Relaxed surfaces of Pt2SbP7F24 (R3m)

Miller indices refer to the conventional cell with roughly a = 11.6 Å, c = 14.6 Å. A slab's termination, or an adsorbate's site, needn't be the most stable one. Unless it was free, the lattice is the bulk crystal's, which may come from another functional.

A (10-14) slab (96 F, 28 P, 8 Pt and 4 Sb atoms), relaxed in r2SCAN+rVV10 with the first 76 atoms held:
136
Lattice="11.3517 0 0 0 13.9532 0 0 0 30.4901" pbc="T T F"
P 0 12.673 11.648
Sb 0 5.73 11.741
P 3.835 10.363 11.778
P 7.517 10.363 11.778
P 3.853 3.413 11.881
P 7.499 3.413 11.881
F 1.175 13.575 12.14
F 10.176 13.575 12.14
F 4.501 6.598 12.206
F 6.85 6.598 12.206
F 4.495 13.607 12.328
F 6.856 13.607 12.328
F 1.377 6.825 12.422
F 9.974 6.825 12.422
F 2.84 11.262 12.567
F 8.512 11.262 12.567
F 2.856 4.317 12.678
F 8.496 4.317 12.678
Pt 5.676 9.579 12.73
F 0 11.662 12.838
Pt 5.676 2.675 12.929
P 5.676 7.368 12.871
P 5.676 0.447 12.963
F 0 4.584 13.24
F 1.683 2.012 13.88
F 9.669 2.012 13.88
F 1.689 9.041 13.994
F 9.662 9.041 13.994
F 5.676 6.648 14.251
F 5.676 13.682 14.353
F 2.857 0.101 14.577
F 8.495 0.101 14.577
F 2.87 7.121 14.695
F 8.482 7.121 14.695
P 5.676 3.438 15.018
P 1.841 1.128 15.148
P 9.511 1.128 15.148
Sb 5.676 10.448 15.111
P 1.823 8.131 15.251
P 9.529 8.131 15.251
F 4.5 4.339 15.51
F 6.851 4.339 15.51
F 1.175 11.316 15.576
F 10.177 11.316 15.576
F 1.18 4.372 15.698
F 10.171 4.372 15.698
F 4.298 11.543 15.792
F 7.053 11.543 15.792
F 2.836 2.027 15.937
F 8.516 2.027 15.937
F 2.82 9.035 16.048
F 8.532 9.035 16.048
Pt 0 0.344 16.1
F 5.676 2.427 16.208
P 0 12.086 16.241
P 0 5.165 16.333
Pt 0 7.393 16.299
F 5.676 9.302 16.61
F 3.993 6.73 17.25
F 7.358 6.73 17.25
F 3.986 13.76 17.364
F 7.365 13.76 17.364
F 0 11.366 17.621
F 0 4.447 17.723
F 2.819 4.819 17.947
F 8.533 4.819 17.947
F 2.806 11.839 18.065
F 8.546 11.839 18.065
P 0 8.156 18.388
Sb 0 1.213 18.481
P 3.835 5.846 18.518
P 7.517 5.846 18.518
P 3.853 12.849 18.621
P 7.499 12.849 18.621
F 1.175 9.058 18.88
F 10.176 9.058 18.88
F 1.716 6.588 7.138
F 9.636 6.588 7.138
F 1.635 13.522 7.205
F 9.716 13.522 7.205
F 2.881 4.682 7.848
F 8.471 4.682 7.848
F 2.811 11.615 7.904
F 8.541 11.615 7.904
P 1.855 5.707 8.41
P 9.497 5.707 8.41
P 1.814 12.659 8.489
P 9.537 12.659 8.489
F 1.172 1.924 8.807
F 10.179 1.924 8.807
F 1.172 8.969 8.782
F 10.179 8.969 8.782
F 2.833 6.603 9.218
F 8.518 6.603 9.218
F 2.84 13.564 9.229
F 8.511 13.564 9.229
Pt 0 4.91 9.338
P 0 2.699 9.476
P 0 9.71 9.501
Pt 0 11.927 9.553
F 3.995 11.257 10.51
F 7.357 11.257 10.51
F 3.99 4.307 10.606
F 7.362 4.307 10.606
F 0 8.873 10.818
F 0 1.976 10.852
F 2.816 9.348 11.183
F 8.536 9.348 11.183
F 2.82 2.401 11.293
F 8.532 2.401 11.293
F 4.501 2.095 18.939
F 6.85 2.095 18.939
F 1.387 2.317 19.116
F 9.964 2.317 19.116
F 4.493 9.073 19.1
F 6.858 9.073 19.1
F 2.826 6.737 19.298
F 8.525 6.737 19.298
F 2.848 13.746 19.414
F 8.504 13.746 19.414
Pt 5.676 5.073 19.469
F 0 7.124 19.547
P 5.676 2.864 19.61
Pt 5.676 12.103 19.643
P 5.676 9.881 19.719
F 0 0.072 19.973
F 5.676 2.132 20.981
F 5.676 9.187 21.118
P 5.676 12.824 21.758
Sb 5.676 5.921 21.881
F 4.496 13.705 22.252
F 6.855 13.705 22.252
F 4.279 6.968 22.579
F 7.073 6.968 22.579
F 5.676 11.774 22.901
F 5.676 4.686 23.298

A (01-15) slab (96 F, 28 P, 8 Pt and 4 Sb atoms), relaxed in r2SCAN+rVV10 with the first 78 atoms held:
136
Lattice="11.3517 0 0 5.6758 17.0686 0 0 0 29.623" pbc="T T F"
F 11.352 12.872 11.57
P 9.529 8.439 11.761
P 13.175 8.439 11.761
F 11.352 4.165 11.908
F 8.533 12.705 11.972
F 14.17 12.705 11.972
P 5.676 15.276 12.146
Pt 11.352 9.654 12.168
F 1.175 2.21 12.479
F 10.176 2.21 12.479
F 3.993 10.752 12.542
F 7.358 10.752 12.542
F 4.495 2.296 12.65
F 6.856 2.296 12.65
F 5.676 16.673 12.832
F 2.82 8.183 12.939
F 8.532 8.183 12.939
Sb 5.676 6.489 13.02
P 7.517 12.215 13.04
P 15.187 12.215 13.04
Pt 5.676 13.411 13.343
F 5.676 8.301 13.55
F 8.482 16.556 13.47
F 14.222 16.556 13.47
P 5.676 2.033 13.631
F 10.177 6.066 13.91
F 12.526 6.066 13.91
F 9.662 14.593 14.043
F 13.041 14.593 14.043
F 4.298 6.011 14.218
F 7.053 6.011 14.218
F 8.512 11.958 14.208
F 14.192 11.958 14.208
F 5.676 3.435 14.325
P 11.352 10.278 14.303
P 9.529 16.071 14.516
P 13.175 16.071 14.516
F 2.857 3.268 14.727
F 8.495 3.268 14.727
F 11.352 11.797 14.663
Pt 5.676 0.217 14.923
P 11.352 5.839 14.901
F 10.176 9.842 15.234
F 12.527 9.842 15.234
F 1.683 1.315 15.297
F 9.669 1.315 15.297
F 4.495 9.927 15.405
F 6.856 9.927 15.405
F 11.352 7.236 15.587
F 8.532 15.815 15.694
F 14.171 15.815 15.694
P 1.841 2.778 15.795
P 9.511 2.778 15.795
Sb 5.676 14.121 15.775
Pt 11.352 3.974 16.098
F 2.806 7.119 16.225
F 8.546 7.119 16.225
F 5.676 15.932 16.305
P 5.676 9.665 16.386
F 10.177 13.697 16.665
F 12.526 13.697 16.665
F 3.986 5.156 16.798
F 7.365 5.156 16.798
F 2.836 2.521 16.963
F 8.516 2.521 16.963
F 7.053 13.642 16.973
F 15.65 13.642 16.973
P 5.676 0.841 17.058
F 5.676 11.066 17.08
P 3.853 6.634 17.271
P 7.499 6.634 17.271
F 5.676 2.36 17.418
F 8.495 10.9 17.481
F 14.209 10.9 17.481
Pt 5.676 7.849 17.678
P 11.352 13.471 17.656
F 4.5 0.405 17.989
F 6.851 0.405 17.989
F 10.178 4.002 7.085
F 12.526 4.003 7.085
F 2.8 1.317 7.88
F 8.553 1.317 7.878
P 11.352 3.813 8.092
F 4.503 7.953 8.413
F 6.849 7.953 8.413
F 7.314 16.428 8.45
F 15.392 16.428 8.449
F 11.352 5.245 8.706
P 1.813 0.815 8.975
P 9.54 0.815 8.974
F 2.814 5.099 9.208
F 8.538 5.099 9.208
Pt 11.352 2.028 9.42
P 5.676 7.715 9.405
F 4.005 3.159 9.772
F 7.346 3.159 9.771
F 10.179 11.704 9.888
F 12.525 11.704 9.888
F 2.853 0.526 10.097
F 8.5 0.526 10.096
F 5.676 9.099 10.11
P 3.84 4.622 10.277
P 7.512 4.622 10.276
Pt 5.676 5.825 10.573
F 8.494 8.915 10.693
F 14.21 8.915 10.693
P 11.352 11.474 10.886
F 6.848 15.51 11.147
F 15.855 15.51 11.147
F 9.665 6.968 11.255
F 13.038 6.968 11.255
F 2.852 4.353 11.447
F 8.499 4.353 11.446
P 11.352 2.647 11.554
F 9.681 8.951 18.042
F 13.022 8.951 18.041
F 11.352 14.876 18.325
F 2.857 6.366 18.445
F 8.495 6.366 18.445
P 9.518 10.413 18.55
P 13.186 10.413 18.549
Sb 11.351 4.69 18.559
Pt 11.352 11.613 18.85
F 11.351 6.486 19.128
F 1.381 4.138 19.707
F 9.97 4.137 19.707
F 8.522 10.142 19.713
F 14.181 10.142 19.712
P 5.675 8.413 19.835
F 5.675 9.914 20.234
F 4.499 7.931 20.725
F 6.852 7.931 20.725
Sb 11.352 12.349 21.297
F 11.355 14.175 21.742
F 9.96 11.885 22.471
F 12.74 11.879 22.474

A (0001) slab (72 F, 21 P, 6 Pt and 3 Sb atoms), relaxed in r2SCAN+rVV10 with the first 60 atoms held:
102
Lattice="11.3517 0 0 -5.6758 9.8308 0 0 0 31.176" pbc="T T F"
F 0 1.357 11.735
F -4.5 9.152 11.735
F 4.5 9.152 11.735
F -1.689 4.215 11.923
F 1.689 4.215 11.923
F -2.87 6.26 11.923
F 2.87 6.26 11.923
F -1.18 9.186 11.923
F 1.18 9.186 11.923
P -1.823 5.501 12.792
P 1.823 5.501 12.792
P 0 8.659 12.792
Sb 5.676 3.277 13.454
Pt 0 6.554 13.523
F -2.82 4.926 13.85
F 2.82 4.926 13.85
F 0 9.81 13.85
F -1.175 2.621 14.189
F 1.175 2.621 14.189
F -3.993 7.503 14.189
F 3.993 7.503 14.189
F -2.819 9.538 14.189
F 2.819 9.538 14.189
F 4.298 2.482 14.47
F 7.053 2.482 14.47
F 5.676 4.867 14.47
P 0 2.126 15.077
P -3.835 8.768 15.077
P 3.835 8.768 15.077
Pt 0 0 15.703
P 0 6.554 15.747
F 0 3.275 16.127
F -2.84 8.194 16.127
F 2.84 8.194 16.127
F -1.175 5.875 16.518
F 1.175 5.875 16.518
F 0 7.911 16.518
F 3.986 0.938 16.706
F 7.365 0.938 16.706
F 2.806 2.983 16.706
F 8.546 2.983 16.706
F 4.495 5.909 16.706
F 6.856 5.909 16.706
P 3.853 2.224 17.575
P 7.499 2.224 17.575
P 5.676 5.382 17.575
Sb 0 0 18.237
Pt 5.676 3.277 18.306
F 2.856 1.649 18.634
F 8.496 1.649 18.634
F 5.676 6.533 18.634
F -1.683 4.226 18.972
F 1.683 4.226 18.972
F -2.857 6.261 18.972
F 2.857 6.261 18.972
F -1.175 9.175 18.972
F 1.175 9.175 18.972
F 0 1.59 19.253
F -4.298 9.036 19.253
F 4.298 9.036 19.253
F -1.174 2.56 7.073
F 1.174 2.56 7.073
F -4.046 7.534 7.073
F 4.046 7.534 7.073
F -2.872 9.567 7.073
F 2.872 9.567 7.073
P 0 2.09 7.984
P -3.866 8.786 7.984
P 3.866 8.786 7.984
Pt 0 0 8.749
F 0 3.284 8.983
F -2.832 8.189 8.983
F 2.832 8.189 8.983
F 3.985 0.947 9.418
F 7.366 0.947 9.418
F 2.813 2.978 9.418
F 8.539 2.978 9.418
F 4.503 5.906 9.418
F 6.848 5.906 9.418
P 3.833 2.213 10.31
P 7.518 2.213 10.31
P 5.676 5.404 10.31
Pt 5.676 3.277 10.92
P 0 0 10.97
F 2.843 1.641 11.361
F 8.509 1.641 11.361
F 5.676 6.548 11.361
P -1.836 5.494 19.864
P 1.836 5.494 19.864
P 0 8.674 19.864
P 5.676 3.277 20.537
Pt 0 6.554 20.485
F -2.835 4.917 20.908
F 2.835 4.917 20.908
F 0 9.827 20.908
F 4.498 2.597 21.284
F 6.854 2.597 21.284
F 5.676 4.638 21.284
Sb 0 6.554 23.042
F -1.39 5.751 24.017
F 1.39 5.751 24.017
F 0 8.159 24.017
